Relaxed point defects in Er4Zr3O12 (P-1)

Each is one defect in a periodic cell, named by the atoms that it adds and removes. Nearby atoms may have rearranged, and its site needn't be the most stable one. Unless it was free, the lattice is the bulk crystal's, which may come from another functional.

Mo in place of one Zr atom (Er16MoO48Zr11, charge -2, atomic moments summing to 1.9 μB), relaxed in r2SCAN:
76
Lattice="7.3194 -6.2343 0.0047 7.2576 1.2885 -6.2786 10.5214 4.9459 6.2742" pbc="T T T"
Zr 14.631 -4.815 -6.125
Er 11.682 -3.231 -5.441
O 10.146 -1.563 -5.146
O 7.544 0.267 -4.302
Mo 14.744 -2.132 -4.215
Zr 8.32 -1.648 -4.167
Er 11.54 -0.087 -3.869
O 12.614 -2.045 -3.67
O 11.287 -4.335 -3.572
O 10.434 1.836 -3.549
O 15.746 -0.71 -2.746
O 9.566 -0.643 -2.713
O 13.627 3.222 -2.651
O 8.362 -3.028 -2.622
Er 8.494 1.366 -2.555
Er 14.673 1.264 -2.485
Er 9.443 -4.909 -2.442
O 14.608 -3.09 -2.391
Zr 12.508 -3.374 -2.031
O 5.875 0.903 -1.963
Zr 11.542 2.861 -2.026
O 12.293 0.888 -1.899
O 18.51 0.906 -1.925
O 10.672 -3.403 -1.115
O 15.96 2.828 -1.09
O 9.726 2.852 -1.121
O 6.867 -1.723 -0.852
Er 9.115 -1.666 -0.839
Er 15.371 -1.696 -0.833
Er 14.433 4.541 -0.827
O 19.501 -1.872 -0.682
O 13.085 -1.806 -0.729
O 1.996 0.477 -0.413
O 20.793 0.489 -0.386
O 8.232 0.562 -0.433
O 14.516 0.48 -0.341
Zr 6.259 0.039 0.021
Zr 12.533 -0.009 0.023
Zr 18.819 -0.019 -0.013
O 6.6 -4.157 0.318
O 4.285 -0.524 0.343
O 10.548 -0.491 0.416
O 16.859 -0.513 0.389
O 23.165 -0.451 0.447
O 5.569 1.976 0.613
O 18.228 1.839 0.723
O 11.89 1.885 0.683
Er 9.633 1.693 0.833
Er 10.647 -4.535 0.86
Er 15.961 1.691 0.875
O 9.139 -2.84 1.088
O 15.383 -2.847 1.127
O 14.367 3.386 1.117
O 19.097 -0.933 1.928
O 6.417 -0.573 1.942
O 12.831 -0.938 1.953
Zr 12.531 3.337 2.042
Zr 13.558 -2.922 2.075
Er 10.321 -1.373 2.463
Er 16.671 -1.34 2.471
Er 15.627 4.861 2.478
O 11.476 -3.232 2.718
O 9.302 0.599 2.73
O 15.59 0.588 2.737
O 10.424 3 2.666
O 16.713 2.961 2.668
O 13.719 4.308 3.546
O 14.794 -1.904 3.578
O 12.592 1.914 3.578
Er 13.709 0.047 3.83
Zr 10.512 1.634 4.241
O 17.588 -0.407 4.312
Zr 16.796 1.564 4.328
O 14.893 1.543 5.124
Er 13.37 3.24 5.436
O 11.128 3.112 5.569

Mo in place of one Zr atom (Er16MoO48Zr11, charge -4), loosely relaxed in r2SCAN:
76
Lattice="7.3194 -6.2343 0.0047 7.2576 1.2885 -6.2786 10.5214 4.9459 6.2742" pbc="T T T"
Zr 14.645 -4.702 -6.006
Er 11.74 -3.242 -5.437
O 10.159 -1.574 -5.147
Mo 14.76 -2.44 -4.286
O 7.557 0.207 -4.291
Zr 8.346 -1.661 -4.162
Er 11.568 -0.102 -3.874
O 12.628 -2.025 -3.699
O 11.226 -4.337 -3.602
O 10.517 1.826 -3.537
O 9.593 -0.638 -2.708
Er 8.501 1.44 -2.658
O 8.362 -3.017 -2.602
O 15.827 -0.632 -2.625
O 13.635 3.225 -2.636
Er 14.687 1.253 -2.47
Er 9.427 -4.914 -2.439
O 14.579 -3.095 -2.284
Zr 12.506 -3.372 -2.099
Zr 11.559 2.849 -2.006
O 5.8 0.89 -1.939
O 12.322 0.877 -1.886
O 18.527 0.929 -1.915
O 10.667 -3.404 -1.113
O 15.969 2.817 -1.089
O 9.739 2.871 -1.121
O 6.855 -1.673 -0.904
Er 15.354 -1.69 -0.821
Er 9.094 -1.649 -0.836
Er 14.453 4.547 -0.824
O 19.521 -1.878 -0.656
O 13.044 -1.799 -0.727
O 2.016 0.448 -0.443
O 20.795 0.486 -0.388
O 8.218 0.586 -0.432
O 14.5 0.488 -0.295
Zr 12.522 -0.019 0.032
Zr 18.825 -0.02 -0.015
Zr 6.255 0.055 0.022
O 6.556 -4.071 0.138
O 4.293 -0.556 0.345
O 10.53 -0.486 0.429
O 16.865 -0.517 0.401
O 23.165 -0.465 0.405
O 11.87 1.897 0.656
O 5.545 1.969 0.669
Er 9.615 1.693 0.824
O 18.238 1.802 0.761
Er 10.567 -4.535 0.867
Er 15.97 1.696 0.89
O 15.373 -2.852 1.14
O 9.092 -2.839 1.106
O 14.373 3.382 1.102
O 19.103 -0.936 1.914
O 12.828 -0.94 1.959
O 6.433 -0.55 1.951
Zr 12.54 3.349 2.016
Zr 13.539 -2.931 2.085
Er 10.286 -1.38 2.485
Er 16.673 -1.328 2.48
Er 15.665 4.9 2.462
O 16.701 2.961 2.647
O 9.296 0.618 2.722
O 15.568 0.579 2.727
O 10.426 3.014 2.661
O 11.472 -3.209 2.766
O 12.591 1.908 3.527
O 13.719 4.299 3.521
O 14.795 -1.9 3.582
Er 13.702 0.048 3.835
Zr 10.529 1.658 4.24
O 17.614 -0.404 4.259
Zr 16.788 1.56 4.341
O 14.851 1.544 5.096
Er 13.369 3.239 5.427
O 11.161 3.047 5.594

Mo in place of one Zr atom (Er16MoO48Zr11, charge -3, atomic moments summing to 1 μB), relaxed in r2SCAN:
76
Lattice="7.3194 -6.2343 0.0047 7.2576 1.2885 -6.2786 10.5214 4.9459 6.2742" pbc="T T T"
Zr 14.625 -4.769 -6.055
Er 11.724 -3.232 -5.434
O 10.154 -1.572 -5.149
O 7.558 0.227 -4.298
Mo 14.731 -2.268 -4.232
Zr 8.335 -1.662 -4.166
Er 11.544 -0.082 -3.879
O 12.602 -2.005 -3.676
O 11.244 -4.344 -3.602
O 10.465 1.834 -3.541
O 15.744 -0.705 -2.724
O 9.577 -0.639 -2.714
O 8.367 -3.028 -2.617
Er 8.486 1.391 -2.602
O 13.629 3.223 -2.646
Er 14.67 1.256 -2.484
Er 9.438 -4.915 -2.431
O 14.609 -3.084 -2.316
Zr 12.523 -3.375 -2.098
O 5.857 0.891 -1.963
Zr 11.547 2.857 -2.022
O 12.303 0.885 -1.891
O 18.511 0.907 -1.919
O 10.682 -3.413 -1.124
O 15.959 2.822 -1.088
O 9.739 2.863 -1.112
O 6.868 -1.691 -0.889
Er 9.112 -1.665 -0.844
Er 15.365 -1.688 -0.818
Er 14.439 4.54 -0.829
O 19.511 -1.871 -0.676
O 13.07 -1.81 -0.721
O 1.995 0.466 -0.41
O 20.799 0.494 -0.379
O 8.228 0.581 -0.439
O 14.512 0.481 -0.326
Zr 6.258 0.049 0.017
Zr 12.529 -0.022 0.026
Zr 18.828 -0.019 -0.011
O 6.623 -4.093 0.218
O 4.288 -0.536 0.334
O 10.538 -0.492 0.423
O 16.866 -0.51 0.4
O 23.168 -0.458 0.413
O 18.231 1.828 0.728
O 11.887 1.885 0.684
O 5.56 1.967 0.65
Er 9.627 1.692 0.832
Er 10.605 -4.52 0.864
Er 15.965 1.693 0.882
O 9.107 -2.839 1.08
O 15.382 -2.847 1.136
O 14.37 3.386 1.112
O 19.1 -0.94 1.926
O 6.42 -0.562 1.942
O 12.832 -0.936 1.959
Zr 12.539 3.339 2.041
Zr 13.549 -2.926 2.075
Er 10.287 -1.381 2.47
Er 16.675 -1.335 2.482
Er 15.651 4.885 2.468
O 11.467 -3.218 2.736
O 9.296 0.603 2.732
O 15.579 0.584 2.734
O 10.426 3.002 2.67
O 16.711 2.959 2.654
O 13.724 4.302 3.542
O 14.794 -1.902 3.582
O 12.592 1.91 3.571
Er 13.71 0.047 3.837
Zr 10.518 1.643 4.249
O 17.597 -0.406 4.295
Zr 16.799 1.564 4.333
O 14.886 1.545 5.119
Er 13.365 3.24 5.437
O 11.133 3.093 5.581

Mo in place of one Zr atom (Er16MoO48Zr11, charge -1, atomic moments summing to 2.8 μB), loosely relaxed in r2SCAN:
76
Lattice="7.3194 -6.2343 0.0047 7.2576 1.2885 -6.2786 10.5214 4.9459 6.2742" pbc="T T T"
O 13.944 -3.041 -5.59
Er 11.723 -3.273 -5.44
O 10.129 -1.536 -5.156
O 7.515 0.338 -4.323
Zr 8.295 -1.593 -4.233
Zr 14.565 -1.627 -4.244
Er 11.378 -0.057 -3.841
O 12.471 -1.933 -3.604
O 10.309 1.901 -3.565
O 11.351 -4.33 -3.544
O 8.385 -2.987 -2.663
O 14.646 -3.01 -2.669
O 9.509 -0.599 -2.715
O 15.781 -0.612 -2.713
O 13.61 3.219 -2.681
Er 8.417 1.338 -2.47
Er 9.446 -4.897 -2.432
Er 14.71 1.338 -2.447
Zr 12.543 -3.344 -2.063
Zr 11.514 2.896 -2.065
O 5.993 0.921 -1.932
O 12.271 0.914 -1.94
O 18.541 0.918 -1.936
O 10.725 -3.388 -1.113
O 9.688 2.84 -1.124
O 15.95 2.822 -1.119
Er 9.154 -1.697 -0.853
Er 15.431 -1.705 -0.847
Er 14.424 4.55 -0.83
O 13.174 -1.862 -0.706
O 19.466 -1.867 -0.709
O 6.904 -1.847 -0.708
O 2.003 0.482 -0.422
O 8.244 0.515 -0.386
O 14.52 0.496 -0.376
O 20.783 0.507 -0.383
Mo 0.001 0.001 0
Zr 6.278 0.009 0.006
Zr 12.55 0.001 -0.001
Zr 18.823 -0.007 -0.007
O 4.317 -0.505 0.381
O 10.58 -0.494 0.375
O 16.856 -0.514 0.384
O 23.097 -0.48 0.421
O 18.196 1.848 0.709
O 5.634 1.869 0.707
O 11.925 1.865 0.704
Er 10.677 -4.548 0.83
Er 9.669 1.707 0.845
Er 15.946 1.698 0.852
O 9.15 -2.821 1.118
O 15.412 -2.837 1.123
O 14.375 3.39 1.112
O 6.559 -0.916 1.935
O 12.829 -0.914 1.939
O 19.108 -0.919 1.932
Zr 13.587 -2.895 2.064
Zr 12.557 3.346 2.061
Er 10.39 -1.337 2.445
Er 15.654 4.899 2.431
Er 16.683 -1.336 2.469
O 11.49 -3.218 2.681
O 9.319 0.614 2.712
O 15.592 0.601 2.715
O 10.454 3.011 2.668
O 16.715 2.989 2.663
O 13.749 4.332 3.543
O 14.791 -1.899 3.563
O 12.629 1.935 3.602
Er 13.721 0.059 3.84
Zr 10.535 1.629 4.243
Zr 16.806 1.594 4.233
O 17.585 -0.337 4.323
O 14.971 1.537 5.155
Er 13.377 3.274 5.44
O 11.156 3.043 5.589

Mo in place of one Zr atom (Er32MoO96Zr23, charge +2), relaxed in r2SCAN:
152
Lattice="1.966 2.5769 -12.5574 3.0726 -11.1803 -6.2693 -11.5662 1.2884 -6.2788" pbc="T T T"
O -3.462 -6.709 -22.372
O -6.444 -5.369 -21.495
Er -5.341 -7.237 -21.264
Zr -2.259 -5.717 -20.869
O -1.497 -7.697 -20.759
O -4.105 -5.773 -19.95
Er -5.672 -4.067 -19.669
O -7.94 -4.217 -19.565
O -9.104 2.209 -19.615
O -1.647 -4.238 -19.525
O -5.544 -8.101 -19.202
O 0.776 -8.14 -19.188
O -6.59 -1.856 -19.219
O -4.254 -2.867 -18.453
O -1.858 -6.74 -18.134
Er -4.117 -6.904 -17.985
Er 2.14 -6.877 -17.996
Er -5.165 -0.677 -17.984
O -5.693 -5.203 -17.714
O 0.598 -5.229 -17.713
O -6.754 1.039 -17.721
O -9.264 3.024 -17.057
O -8.271 -3.281 -16.907
O -2.004 -3.291 -16.895
Zr -7.515 -5.26 -16.781
Zr -1.246 -5.268 -16.774
Zr -8.556 0.941 -16.749
Er -4.435 -3.718 -16.384
Er 1.844 -3.732 -16.385
Er -5.48 2.527 -16.389
O 1.832 -8.005 -16.151
O -3.34 -5.604 -16.161
O 2.975 -5.616 -16.223
O -4.397 0.637 -16.168
O -4.475 -7.997 -16.108
O -5.512 -1.769 -16.114
O 0.773 -1.767 -16.111
O -6.327 -4.293 -15.27
O -0.041 -4.272 -15.279
O -7.395 1.976 -15.284
O -7.464 -6.705 -15.224
O -1.165 -6.669 -15.222
O -8.479 -0.451 -15.236
O -2.213 -0.431 -15.235
Er -6.31 -8.54 -14.994
Er -0.068 -8.546 -14.999
Er -7.382 -2.333 -14.992
Er -1.135 -2.329 -15.008
Zr -3.255 -6.995 -14.601
Zr 3.027 -7.001 -14.63
Zr -4.316 -0.772 -14.616
Zr 1.927 -0.8 -14.646
O -2.503 -8.972 -14.489
O 3.795 -8.984 -14.518
O 2.718 -2.755 -14.507
O -3.549 -2.746 -14.493
O -5.1 -7.1 -13.658
O 1.201 -7.067 -13.694
O -6.143 -0.828 -13.671
O 0.133 -0.82 -13.684
Er -6.648 -5.37 -13.388
Er -0.376 -5.356 -13.399
Er -7.696 0.875 -13.392
Er -1.444 0.85 -13.447
O -2.636 -5.525 -13.255
O -3.685 0.707 -13.267
O -8.909 -5.595 -13.178
O -9.95 0.704 -13.246
O -0.257 -9.387 -12.929
O -7.569 -3.185 -12.93
O -1.297 -3.15 -12.936
O -6.681 -9.371 -12.808
Zr -2.225 -9.885 -12.552
Zr -3.264 -3.658 -12.552
Zr 3.009 -3.652 -12.566
Zr -4.303 2.569 -12.553
Zr -9.536 -3.664 -12.539
O 0.151 2.057 -12.294
O -5.231 -4.166 -12.169
O 1.042 -4.131 -12.175
O -6.27 2.071 -12.176
O 3.422 -8.02 -11.859
O 2.382 -1.72 -11.928
O -2.843 -8.023 -11.837
O -3.891 -1.791 -11.849
Er -5.083 -8.165 -11.657
Er 1.168 -8.191 -11.713
Er -6.152 -1.96 -11.706
Er 0.121 -1.946 -11.717
O -6.66 -6.496 -11.421
O -0.385 -6.487 -11.434
O -7.728 -0.249 -11.41
O -1.428 -0.216 -11.447
O -9.246 -4.562 -10.598
O -2.978 -4.57 -10.612
O -10.323 1.668 -10.586
O -4.025 1.656 -10.616
Zr -8.456 -6.517 -10.46
Zr -2.212 -6.544 -10.488
Zr -9.555 -0.315 -10.474
Zr -3.272 -0.32 -10.503
Er -5.393 -4.987 -10.096
Er 0.854 -4.983 -10.112
Er -6.459 1.23 -10.106
Er -0.216 1.224 -10.111
O -4.315 -6.885 -9.869
O 1.951 -6.865 -9.869
O -5.362 -0.647 -9.883
O 0.936 -0.612 -9.88
O 0.868 -9.292 -9.82
O -6.487 -3.044 -9.826
O -0.2 -3.023 -9.835
O -7.301 -5.55 -8.994
O -1.015 -5.547 -8.991
O -8.36 0.689 -8.953
O -2.052 0.682 -8.997
O -2.131 -7.953 -8.936
O -9.503 -1.7 -8.881
O -3.188 -1.712 -8.944
Er -1.047 -9.843 -8.716
Er -8.372 -3.585 -8.72
Er -2.093 -3.598 -8.72
Zr 2.028 -8.256 -8.355
Zr 0.988 -2.056 -8.324
Zr -5.281 -2.048 -8.331
O -4.524 -4.025 -8.21
O 1.743 -4.035 -8.198
O 2.736 -10.34 -8.048
O 0.226 -8.355 -7.384
O -7.126 -2.087 -7.392
O -0.834 -2.113 -7.391
Er -1.363 -6.639 -7.121
Er -8.667 -0.441 -7.109
Er -2.411 -0.412 -7.12
O -4.67 -0.576 -6.97
O -2.274 -4.449 -6.652
Zr -4.247 -4.946 -6.274
Zr 0.983 1.288 -6.279
O 0.063 -5.459 -5.886
O -7.304 0.824 -5.918
O -0.984 0.785 -5.903
O -4.881 -3.078 -5.58
O 2.574 -9.522 -5.492
O 1.412 -3.099 -5.539
Er -0.855 -3.249 -5.436
O -2.423 -1.543 -5.155
O -5.031 0.381 -4.346
Zr -4.269 -1.599 -4.235
Er -1.187 -0.08 -3.842
O -0.084 -1.947 -3.611
O -3.065 -0.607 -2.733
Mo 0 0 0

Mo in place of one Zr atom (Er32MoO96Zr23, atomic moments summing to 1.9 μB), relaxed in r2SCAN:
152
Lattice="1.966 2.5769 -12.5574 3.0726 -11.1803 -6.2693 -11.5662 1.2884 -6.2788" pbc="T T T"
O -3.472 -6.71 -22.382
O -6.453 -5.378 -21.505
Er -5.363 -7.262 -21.291
Zr -2.275 -5.715 -20.882
O -1.511 -7.693 -20.761
O -4.105 -5.769 -19.951
Er -5.672 -4.072 -19.681
O -7.931 -4.229 -19.551
O -1.651 -4.236 -19.532
O -9.019 2.05 -19.521
O -5.543 -8.104 -19.212
O 0.753 -8.115 -19.195
O -6.588 -1.866 -19.213
O -4.25 -2.87 -18.457
O -1.863 -6.742 -18.127
Er -4.123 -6.905 -17.985
Er 2.182 -6.909 -18.001
Er -5.167 -0.664 -17.989
O -5.688 -5.201 -17.713
O 0.593 -5.216 -17.71
O -6.738 1.032 -17.715
O -8.272 -3.278 -16.899
O -1.996 -3.286 -16.895
O -9.335 2.931 -16.908
Zr -7.516 -5.256 -16.775
Zr -1.238 -5.267 -16.773
Zr -8.57 0.976 -16.779
Er -4.434 -3.713 -16.388
Er 1.844 -3.717 -16.387
Er -5.483 2.521 -16.391
O -3.338 -5.596 -16.161
O 2.95 -5.604 -16.191
O -4.383 0.643 -16.163
O -4.467 -7.995 -16.113
O 1.826 -7.998 -16.13
O -5.501 -1.757 -16.116
O 0.777 -1.757 -16.107
O -6.315 -4.263 -15.271
O -0.038 -4.27 -15.272
O -7.365 1.966 -15.274
O -7.431 -6.656 -15.227
O -1.164 -6.671 -15.224
O -8.486 -0.434 -15.222
O -2.201 -0.43 -15.231
Er -6.365 -8.551 -14.988
Er -0.058 -8.548 -15
Er -7.383 -2.31 -14.999
Er -1.11 -2.317 -15
Zr -3.267 -7.004 -14.613
Zr 3.018 -7 -14.624
Zr -4.299 -0.763 -14.615
Zr 1.961 -0.758 -14.604
O -2.504 -8.977 -14.488
O 3.773 -8.976 -14.488
O -3.545 -2.741 -14.491
O 2.727 -2.742 -14.494
O -5.095 -7.074 -13.668
O 1.192 -7.059 -13.682
O -6.128 -0.82 -13.673
O 0.138 -0.826 -13.673
Er -6.651 -5.358 -13.4
Er -0.382 -5.363 -13.4
Er -7.701 0.875 -13.4
Er -1.408 0.879 -13.411
O -2.641 -5.524 -13.259
O -9.958 0.709 -13.256
O -3.671 0.712 -13.262
O -8.904 -5.536 -13.235
O -6.59 -9.381 -12.902
O -0.256 -9.386 -12.928
O -7.57 -3.154 -12.93
O -1.296 -3.158 -12.932
Zr -2.225 -9.887 -12.551
Zr -3.264 -3.658 -12.553
Zr 3.008 -3.654 -12.559
Zr -4.302 2.572 -12.554
Zr -9.536 -3.661 -12.547
O -5.232 -4.156 -12.174
O 1.042 -4.16 -12.175
O -6.272 2.071 -12.178
O 0.063 2.065 -12.204
O 2.376 -1.78 -11.87
O -2.857 -8.027 -11.843
O 3.43 -8.024 -11.849
O -3.887 -1.79 -11.846
Er -5.119 -8.194 -11.695
Er 1.173 -8.19 -11.705
Er -6.146 -1.952 -11.706
Er 0.123 -1.957 -11.705
O -6.666 -6.489 -11.432
O -0.399 -6.495 -11.433
O -7.72 -0.255 -11.424
O -1.433 -0.241 -11.438
O -9.255 -4.573 -10.612
O -2.983 -4.574 -10.614
O -10.301 1.661 -10.618
O -4.023 1.663 -10.618
Zr -8.489 -6.556 -10.501
Zr -2.228 -6.552 -10.491
Zr -9.546 -0.315 -10.482
Zr -3.261 -0.311 -10.493
Er -5.417 -4.998 -10.105
Er 0.855 -5.005 -10.106
Er -6.47 1.233 -10.106
Er -0.163 1.235 -10.118
O -4.327 -6.885 -9.874
O 1.958 -6.881 -9.884
O 0.903 -0.659 -9.878
O -5.364 -0.644 -9.882
O 0.837 -9.281 -9.831
O -0.213 -3.052 -9.834
O -6.49 -3.045 -9.834
O -7.305 -5.558 -8.999
O -1.027 -5.558 -8.99
O -8.354 0.683 -8.976
O -2.06 0.68 -8.993
O -2.145 -7.958 -8.943
O -9.479 -1.711 -8.915
O -3.19 -1.719 -8.945
Er -1.045 -9.836 -8.715
Er -8.372 -3.598 -8.719
Er -2.094 -3.602 -8.717
Zr 2.042 -8.291 -8.327
Zr 0.988 -2.058 -8.331
Zr -5.29 -2.048 -8.332
O 2.807 -10.246 -8.198
O -4.532 -4.029 -8.211
O 1.744 -4.037 -8.207
O 0.21 -8.347 -7.391
O -7.121 -2.099 -7.396
O -0.84 -2.114 -7.392
Er -1.36 -6.651 -7.117
Er -8.71 -0.405 -7.105
Er -2.405 -0.41 -7.121
O -4.664 -0.573 -6.978
O -2.278 -4.445 -6.649
Zr -4.247 -4.946 -6.274
Zr 0.983 1.288 -6.279
O 0.06 -5.449 -5.893
O -7.28 0.8 -5.91
O -0.985 0.789 -5.894
O 2.491 -9.365 -5.584
O -4.877 -3.079 -5.573
O 1.403 -3.086 -5.555
Er -0.856 -3.243 -5.425
O -2.423 -1.546 -5.155
O -5.016 0.378 -4.345
Zr -4.253 -1.6 -4.223
Er -1.165 -0.053 -3.815
O -0.075 -1.937 -3.6
O -3.056 -0.605 -2.723
Mo 0 0 0

Mo in place of one Zr atom (Er32MoO96Zr23, charge +1, atomic moments summing to 0.9 μB), relaxed in r2SCAN:
152
Lattice="1.966 2.5769 -12.5574 3.0726 -11.1803 -6.2693 -11.5662 1.2884 -6.2788" pbc="T T T"
O -3.467 -6.706 -22.377
O -6.449 -5.375 -21.501
Er -5.353 -7.246 -21.277
Zr -2.266 -5.715 -20.875
O -1.501 -7.696 -20.758
O -4.103 -5.774 -19.949
Er -5.67 -4.071 -19.674
O -7.933 -4.232 -19.553
O -1.648 -4.235 -19.53
O -9.021 2.09 -19.548
O -5.543 -8.101 -19.209
O 0.779 -8.132 -19.186
O -6.589 -1.868 -19.215
O -4.25 -2.872 -18.453
O -1.859 -6.743 -18.129
Er -4.122 -6.906 -17.982
Er 2.161 -6.871 -17.994
Er -5.166 -0.676 -17.987
O -5.691 -5.205 -17.711
O 0.597 -5.213 -17.712
O -6.741 1.028 -17.716
O -9.301 2.988 -16.986
O -8.273 -3.285 -16.903
O -1.999 -3.291 -16.893
Zr -7.517 -5.264 -16.775
Zr -1.24 -5.269 -16.772
Zr -8.563 0.967 -16.778
Er -4.435 -3.719 -16.385
Er 1.845 -3.715 -16.384
Er -5.484 2.525 -16.392
O 1.834 -8.004 -16.151
O -3.339 -5.604 -16.158
O 2.954 -5.603 -16.191
O -4.39 0.641 -16.166
O -4.482 -7.998 -16.107
O -5.506 -1.765 -16.114
O 0.776 -1.756 -16.107
O -6.323 -4.28 -15.268
O -0.04 -4.271 -15.274
O -7.384 1.975 -15.286
O -7.446 -6.688 -15.223
O -1.166 -6.672 -15.22
O -8.482 -0.433 -15.234
O -2.206 -0.429 -15.229
Er -6.345 -8.551 -14.991
Er -0.06 -8.549 -15
Er -7.387 -2.319 -15
Er -1.117 -2.322 -15.004
Zr -3.265 -7.005 -14.607
Zr 3.023 -7.003 -14.627
Zr -4.31 -0.767 -14.617
Zr 1.952 -0.764 -14.617
O -2.503 -8.976 -14.489
O 3.785 -8.986 -14.506
O -3.548 -2.743 -14.491
O 2.722 -2.738 -14.496
O -5.104 -7.103 -13.659
O 1.197 -7.067 -13.688
O -6.137 -0.823 -13.674
O 0.137 -0.818 -13.678
Er -6.655 -5.366 -13.393
Er -0.379 -5.361 -13.4
Er -7.699 0.878 -13.4
Er -1.43 0.859 -13.439
O -2.642 -5.527 -13.257
O -9.953 0.71 -13.251
O -3.673 0.71 -13.267
O -8.911 -5.551 -13.224
O -0.26 -9.388 -12.928
O -7.57 -3.163 -12.931
O -1.295 -3.153 -12.931
O -6.672 -9.388 -12.835
Zr -2.231 -9.886 -12.554
Zr -3.264 -3.657 -12.552
Zr 3.009 -3.657 -12.562
Zr -4.297 2.571 -12.551
Zr -9.537 -3.658 -12.543
O 0.145 2.072 -12.271
O -5.232 -4.161 -12.174
O 1.042 -4.152 -12.174
O -6.267 2.073 -12.177
O 3.425 -8.025 -11.854
O 2.383 -1.765 -11.88
O -2.855 -8.025 -11.838
O -3.886 -1.787 -11.848
Er -5.098 -8.174 -11.666
Er 1.171 -8.193 -11.705
Er -6.149 -1.954 -11.705
Er 0.127 -1.949 -11.712
O -6.664 -6.497 -11.427
O -0.391 -6.492 -11.431
O -7.725 -0.247 -11.417
O -1.423 -0.212 -11.446
O -9.25 -4.576 -10.609
O -2.98 -4.572 -10.614
O -10.313 1.671 -10.599
O -4.024 1.661 -10.616
Zr -8.48 -6.55 -10.488
Zr -2.218 -6.548 -10.488
Zr -9.551 -0.311 -10.478
Zr -3.263 -0.31 -10.498
Er -5.411 -4.993 -10.101
Er 0.86 -4.996 -10.105
Er -6.467 1.234 -10.105
Er -0.182 1.236 -10.114
O -4.322 -6.886 -9.876
O 1.954 -6.882 -9.871
O -5.361 -0.643 -9.885
O 0.919 -0.627 -9.881
O 0.856 -9.29 -9.819
O -6.488 -3.044 -9.831
O -0.205 -3.035 -9.837
O -7.304 -5.559 -8.998
O -1.022 -5.55 -8.991
O -8.362 0.689 -8.954
O -2.046 0.683 -8.998
O -2.138 -7.956 -8.939
O -9.482 -1.712 -8.914
O -3.189 -1.711 -8.947
Er -1.043 -9.84 -8.713
Er -8.372 -3.6 -8.721
Er -2.092 -3.595 -8.721
Zr 2.036 -8.282 -8.326
Zr 0.99 -2.051 -8.329
Zr -5.288 -2.046 -8.333
O -4.528 -4.024 -8.212
O 1.745 -4.03 -8.202
O 2.774 -10.303 -8.119
O 0.213 -8.342 -7.389
O -7.124 -2.101 -7.394
O -0.837 -2.11 -7.394
Er -1.362 -6.638 -7.118
Er -8.689 -0.444 -7.111
Er -2.406 -0.409 -7.123
O -4.669 -0.572 -6.976
O -2.278 -4.443 -6.652
Zr -4.247 -4.946 -6.274
Zr 0.983 1.288 -6.278
O 0.061 -5.447 -5.89
O -7.306 0.817 -5.919
O -0.985 0.786 -5.896
O 2.493 -9.404 -5.557
O -4.879 -3.08 -5.575
O 1.405 -3.083 -5.553
Er -0.858 -3.244 -5.431
O -2.424 -1.541 -5.156
O -5.026 0.381 -4.347
Zr -4.262 -1.6 -4.23
Er -1.175 -0.068 -3.828
O -0.079 -1.94 -3.605
O -3.06 -0.609 -2.728
Mo 0 0 0

Mo in place of one Zr atom (Er16MoO48Zr11, charge +2), loosely relaxed in HSE06:
76
Lattice="7.3194 -6.2343 0.0047 7.2576 1.2885 -6.2786 10.5214 4.9459 6.2742" pbc="T T T"
O 14.09 -3.311 -5.485
Er 11.682 -3.223 -5.444
O 10.11 -1.556 -5.174
O 7.599 0.432 -4.525
Zr 8.308 -1.641 -4.199
Zr 14.615 -1.575 -4.19
Er 11.391 -0.049 -3.838
O 12.507 -1.962 -3.686
O 11.353 -4.348 -3.6
O 10.324 1.888 -3.559
O 8.345 -3.06 -2.681
O 14.65 -3 -2.664
O 9.453 -0.623 -2.746
O 15.756 -0.609 -2.735
O 13.601 3.238 -2.65
Er 9.508 -4.889 -2.447
Er 14.68 1.343 -2.442
Er 8.443 1.369 -2.442
Zr 12.57 -3.334 -2.084
Zr 11.504 2.895 -2.067
O 6.007 0.916 -1.973
O 12.266 0.925 -1.934
O 18.556 0.915 -1.936
O 10.73 -3.457 -1.137
O 9.68 2.816 -1.127
O 15.956 2.835 -1.116
Er 14.367 4.516 -0.878
Er 9.163 -1.696 -0.83
Er 15.429 -1.694 -0.835
O 13.157 -1.857 -0.744
O 19.429 -1.842 -0.718
O 6.899 -1.932 -0.642
O 8.231 0.48 -0.393
O 14.517 0.501 -0.377
O 20.827 0.475 -0.356
O 1.8 0.512 -0.266
Mo 0.001 0 -0.002
Zr 6.274 0.002 -0.002
Zr 12.55 0.001 -0.001
Zr 18.826 0 0.001
O 23.297 -0.507 0.271
O 4.272 -0.473 0.352
O 10.583 -0.499 0.376
O 16.869 -0.479 0.392
O 18.201 1.934 0.641
O 5.672 1.843 0.719
O 11.943 1.86 0.741
Er 9.67 1.695 0.834
Er 15.937 1.698 0.83
Er 10.736 -4.512 0.878
O 9.144 -2.834 1.116
O 15.421 -2.813 1.126
O 14.37 3.458 1.136
O 6.543 -0.913 1.934
O 12.834 -0.925 1.933
O 19.093 -0.914 1.972
Zr 13.597 -2.895 2.067
Zr 12.529 3.336 2.083
Er 16.657 -1.367 2.443
Er 10.42 -1.342 2.44
Er 15.593 4.891 2.444
O 11.5 -3.237 2.651
O 9.345 0.61 2.735
O 15.648 0.624 2.745
O 10.45 3.001 2.662
O 16.755 3.062 2.68
O 14.776 -1.887 3.558
O 13.746 4.35 3.6
O 12.592 1.963 3.684
Er 13.709 0.049 3.836
Zr 10.484 1.578 4.19
Zr 16.792 1.643 4.197
O 17.502 -0.43 4.524
O 14.99 1.558 5.173
Er 13.42 3.219 5.442
O 11.008 3.316 5.482
